Relaxed structures: bilayer CaB2Se6

The layers stand free in vacuum.

One layer alone (2 B, 1 Ca and 6 Se atoms), relaxed in r2SCAN+rVV10:
9
Lattice="6.6152 0 0 -3.3076 6.2351 0 0 0 22.68" pbc="T T F"
Se 0.668 0 12.364
Se 5.167 2.376 12.929
Se 1.86 3.859 12.929
Ca 3.306 0 13.843
B 0 1.298 13.844
B 3.308 4.937 13.844
Se 1.449 2.376 14.758
Se -1.859 3.86 14.758
Se 5.948 0 15.323
